Relaxed structures: R-3m RbLuO2(10-14) on C2221 Y3TaO7(110)

2 cells of RbLuO2(10-14) on 1 of Y3TaO7(110), with [1-210] along [1-10]; the film is strained by −1.4% and −4.6% in the plane and +1.8% along its normal. The learned potential PET-MAD placed the film on the substrate, for up to three pairs of terminations. DFT then relaxed up to 6 Å on each side of the interface, with the rest of the substrate held and the rest of the film rigid, and the same atoms of each slab alone.

The interface (16 Lu, 74 O, 16 Rb, 6 Ta and 18 Y atoms), relaxed in r2SCAN+rVV10:
130
Lattice="6.424 0 0 0 7.4245 0 0 0 51.84" pbc="T T F"
O 3.732 2.911 6.693
O 6.274 3.998 7.866
O 6.212 7.154 7.852
O 3.835 5.577 7.961
O 2.575 0.383 8.131
Ta 4.356 3.655 8.164
Y 0.972 1.955 8.301
Y 1.386 5.593 8.304
Ta 4.405 7.366 8.489
O 5.034 1.823 8.835
O 2.386 3.604 8.913
O 4.414 7.16 10.333
O 1.075 1.746 10.43
O 4.543 3.871 10.367
O 1.115 5.653 10.486
Y 5.363 1.853 11.153
Y 2.407 3.727 11.154
Y 2.109 0 11.608
Y 5.491 5.468 11.562
O 3.306 1.867 12.179
O 3.402 5.568 12.233
O 6.317 0.188 12.438
O 6.19 3.405 12.534
O 1.991 7.236 13.931
O 5.908 5.568 14.017
O 1.942 4.02 14.082
Ta 0.054 0 14.432
Y 3.046 1.91 14.423
Ta 0.062 3.712 14.42
Y 3.494 5.622 14.428
O 4.599 0.308 14.769
O 0.632 1.856 14.834
O 4.549 3.524 14.92
O 0.35 7.117 16.318
O 0.224 3.9 16.414
O 3.138 1.856 16.618
O 3.221 5.568 16.677
Y 1.034 1.802 17.25
Y 4.434 3.712 17.302
Y 4.208 0 17.62
Y 1.185 5.515 17.672
O 5.422 1.856 18.244
O 5.505 5.568 18.303
O 1.995 0.188 18.508
O 1.869 3.405 18.604
O 4.099 7.247 19.976
O 4.038 3.986 20.118
O 1.565 5.569 20.081
Y 5.137 1.954 20.531
Ta 2.14 3.699 20.506
Y 5.577 5.556 20.505
Ta 2.156 7.416 20.452
O 2.711 1.837 20.903
O 0.251 3.477 20.895
O 0.269 0.3 21.017
O 2.616 7.042 22.266
O 2.341 3.86 22.523
O 5.365 5.43 22.706
O 5.109 2.143 22.811
Y 3.088 1.539 23.251
Y 6.296 0.051 23.43
Y 0.255 3.823 23.637
Y 3.31 5.498 23.694
O 1.127 1.774 24.118
O 1.205 5.945 24.329
O 4.339 7.357 24.477
O 3.194 4.485 25.732
O 6.242 4.24 25.967
Rb 4.737 1.889 26.335
Lu 1.452 5.683 26.474
Rb 1.543 1.898 26.648
Lu 4.707 5.801 26.591
O 6.335 7.138 26.947
O 3.035 7.087 27.018
O 4.7 5.557 28.747
O 1.465 5.52 28.802
Rb 3.108 3.294 29.143
Rb 6.288 3.311 29.089
Lu 3.071 7.015 29.147
Lu 6.312 7.035 29.146
O 1.48 1.072 29.471
O 4.691 1.063 29.455
O 3.087 6.987 31.388
O 6.299 6.987 31.388
Lu 1.48 1.062 31.682
Lu 4.692 1.062 31.682
Rb 1.481 4.779 31.688
Rb 4.693 4.779 31.688
O 3.087 2.567 31.984
O 6.299 2.567 31.984
O 1.481 1.048 33.929
O 4.693 1.048 33.929
Lu 3.086 2.548 34.223
Lu 6.298 2.548 34.223
Rb 3.087 6.265 34.229
Rb 6.299 6.265 34.229
O 1.481 4.053 34.525
O 4.693 4.053 34.525
O 3.087 2.533 36.47
O 6.299 2.533 36.47
Rb 1.481 0.326 36.77
Rb 4.693 0.326 36.77
Lu 1.48 4.033 36.764
Lu 4.692 4.033 36.764
O 3.087 5.538 37.066
O 6.299 5.538 37.066
O 1.481 4.019 39.011
O 4.693 4.019 39.011
Rb 3.087 1.811 39.311
Rb 6.299 1.811 39.311
Lu 3.086 5.519 39.304
Lu 6.298 5.519 39.304
O 1.481 7.024 39.607
O 4.693 7.024 39.607
O 3.087 5.513 41.549
O 6.299 5.513 41.549
Rb 1.483 3.352 41.931
Rb 4.695 3.352 41.931
Lu 1.481 6.953 41.879
Lu 4.693 6.953 41.879
O 3.087 1.044 42.123
O 6.299 1.044 42.123
O 1.481 7.011 44.132
O 4.693 7.011 44.132
Lu 3.087 1.141 44.255
Lu 6.299 1.141 44.255
O 1.481 2.518 44.591
O 4.693 2.518 44.591
Rb 3.091 4.811 44.988
Rb 6.303 4.811 44.988

The strained slab of R-3m RbLuO2(10-14) alone (16 Lu, 32 O and 16 Rb atoms), relaxed in r2SCAN+rVV10:
64
Lattice="6.424 0 0 0 7.4245 0 0 0 32" pbc="T T F"
Rb 4.735 1.937 6.623
Rb 1.523 1.934 6.652
O 3.128 4.253 6.963
O 6.34 4.253 6.961
Lu 1.522 5.625 7.296
Lu 4.734 5.625 7.297
O 3.128 7.144 7.4
O 6.34 7.144 7.4
O 1.522 5.729 9.399
O 4.734 5.729 9.4
Rb 3.129 3.417 9.623
Rb 6.34 3.416 9.62
Lu 3.128 7.23 9.654
Lu 6.34 7.23 9.654
O 1.522 1.23 9.958
O 4.734 1.23 9.959
O 3.128 7.168 11.897
O 6.34 7.168 11.897
Lu 1.522 1.244 12.19
Lu 4.734 1.244 12.19
Rb 1.522 4.961 12.197
Rb 4.734 4.961 12.197
O 3.128 2.749 12.493
O 6.34 2.749 12.493
O 1.522 1.229 14.438
O 4.734 1.229 14.438
Lu 3.128 2.73 14.731
Lu 6.34 2.73 14.731
Rb 3.128 6.447 14.738
Rb 6.34 6.447 14.738
O 1.522 4.235 15.034
O 4.734 4.235 15.034
O 3.128 2.715 16.979
O 6.34 2.715 16.979
Rb 1.522 0.508 17.279
Rb 4.734 0.508 17.279
Lu 1.522 4.215 17.272
Lu 4.734 4.215 17.272
O 3.128 5.72 17.575
O 6.34 5.72 17.575
O 1.522 4.2 19.52
O 4.734 4.2 19.52
Rb 3.128 1.993 19.82
Rb 6.34 1.993 19.82
Lu 3.128 5.7 19.813
Lu 6.34 5.7 19.813
O 1.522 7.206 20.115
O 4.734 7.206 20.115
O 3.128 5.694 22.058
O 6.34 5.694 22.058
Rb 1.524 3.534 22.439
Rb 4.736 3.534 22.439
Lu 1.522 7.135 22.387
Lu 4.734 7.135 22.387
O 3.128 1.226 22.631
O 6.34 1.226 22.631
O 1.522 7.193 24.641
O 4.734 7.193 24.641
Lu 3.128 1.322 24.764
Lu 6.34 1.322 24.764
O 1.522 2.699 25.1
O 4.734 2.699 25.1
Rb 3.133 4.993 25.497
Rb 6.345 4.993 25.497

The interface (16 Lu, 74 O, 16 Rb, 6 Ta and 18 Y atoms), relaxed in r2SCAN+rVV10:
130
Lattice="6.424 0 0 0 7.4245 0 0 0 51.2" pbc="T T F"
O 2.3 3.737 6.627
O 5.466 1.874 6.775
O 5.433 5.501 6.983
Y 3.35 1.954 7.335
Y 0.265 3.684 7.481
Y 3.425 5.281 7.744
Y 6.245 7.416 7.823
O 1.305 1.722 8.395
O 1.406 5.785 8.364
O 4.07 0.171 8.602
O 4.047 3.376 8.758
O 6.279 3.981 10.141
O 6.242 7.205 10.137
O 3.817 5.548 10.212
Y 0.97 1.871 10.579
Ta 4.402 3.713 10.631
Y 1.382 5.624 10.563
Ta 4.317 7.417 10.607
O 4.941 1.852 11.017
O 2.455 0.242 11.053
O 2.455 3.516 11.1
O 4.671 7.117 12.491
O 4.545 3.9 12.587
O 1.036 1.856 12.791
O 1.118 5.568 12.85
Y 5.355 1.802 13.422
Y 2.332 3.712 13.475
Y 2.106 0 13.792
Y 5.507 5.515 13.844
O 3.32 1.856 14.417
O 3.402 5.568 14.476
O 6.317 0.188 14.68
O 6.19 3.405 14.776
O 1.991 7.236 16.174
O 1.942 4.02 16.325
O 5.908 5.568 16.26
Ta 0.054 0 16.675
Y 3.046 1.91 16.666
Ta 0.062 3.712 16.662
Y 3.494 5.622 16.671
O 4.599 0.308 17.012
O 0.632 1.856 17.077
O 4.549 3.524 17.163
O 0.35 7.117 18.561
O 0.224 3.9 18.657
O 3.138 1.818 18.849
O 3.234 5.592 18.917
Y 1.019 1.765 19.507
Y 4.449 3.676 19.497
Y 4.206 0.064 19.895
Y 1.185 5.547 19.912
O 5.468 1.933 20.541
O 2.132 3.445 20.712
O 5.468 5.429 20.677
O 1.979 0.157 20.775
O 4.216 7.384 22.1
O 1.518 5.513 22.229
Ta 2.096 3.618 22.554
Y 5.471 5.684 22.789
Ta 2.188 7.339 22.803
O 2.598 1.822 23.041
O 3.894 4.056 23.064
Y 5.11 1.823 23.179
O 0.315 3.482 23.266
O 0.345 0.136 23.462
O 3.113 6.607 24.203
O 4.957 1.588 25.317
Rb 3.362 4.134 25.896
O 1.79 1.709 26.101
Rb 0.185 4.021 26.053
Lu 3.34 0.244 26.171
Lu 0.206 0.304 26.196
O 1.707 6.254 26.537
O 5.03 6.258 26.47
O 0.133 0.339 28.378
O 3.399 0.293 28.38
Rb 4.963 2.604 28.643
Rb 1.781 2.561 28.702
Lu 1.766 6.265 28.719
Lu 4.985 6.257 28.695
O 0.164 4.797 29.013
O 3.373 4.807 28.999
O 1.771 6.296 30.951
O 4.983 6.296 30.951
Lu 0.164 4.796 31.244
Lu 3.376 4.796 31.244
Rb 0.165 1.079 31.251
Rb 3.377 1.079 31.251
O 1.771 3.291 31.547
O 4.983 3.291 31.547
O 0.165 4.811 33.492
O 3.377 4.811 33.492
Lu 1.77 3.31 33.785
Lu 4.982 3.31 33.785
Rb 1.771 7.018 33.792
Rb 4.983 7.018 33.792
O 0.165 1.805 34.088
O 3.377 1.805 34.088
O 1.771 3.325 36.033
O 4.983 3.325 36.033
Lu 0.164 1.825 36.326
Lu 3.376 1.825 36.326
Rb 0.165 5.532 36.333
Rb 3.377 5.532 36.333
O 1.771 0.32 36.629
O 4.983 0.32 36.629
O 0.165 1.84 38.573
O 3.377 1.84 38.573
Lu 1.77 0.339 38.867
Lu 4.982 0.339 38.867
Rb 1.771 4.047 38.874
Rb 4.983 4.047 38.874
O 0.165 6.259 39.169
O 3.377 6.259 39.169
O 1.771 0.345 41.112
O 4.983 0.345 41.112
Lu 0.164 6.329 41.441
Lu 3.376 6.329 41.441
Rb 0.167 2.506 41.493
Rb 3.379 2.506 41.493
O 1.771 4.814 41.685
O 4.983 4.814 41.685
O 0.165 6.272 43.695
O 3.377 6.272 43.695
Lu 1.77 4.718 43.818
Lu 4.982 4.718 43.818
O 0.165 3.341 44.154
O 3.377 3.341 44.154
Rb 1.775 1.047 44.551
Rb 4.987 1.047 44.551
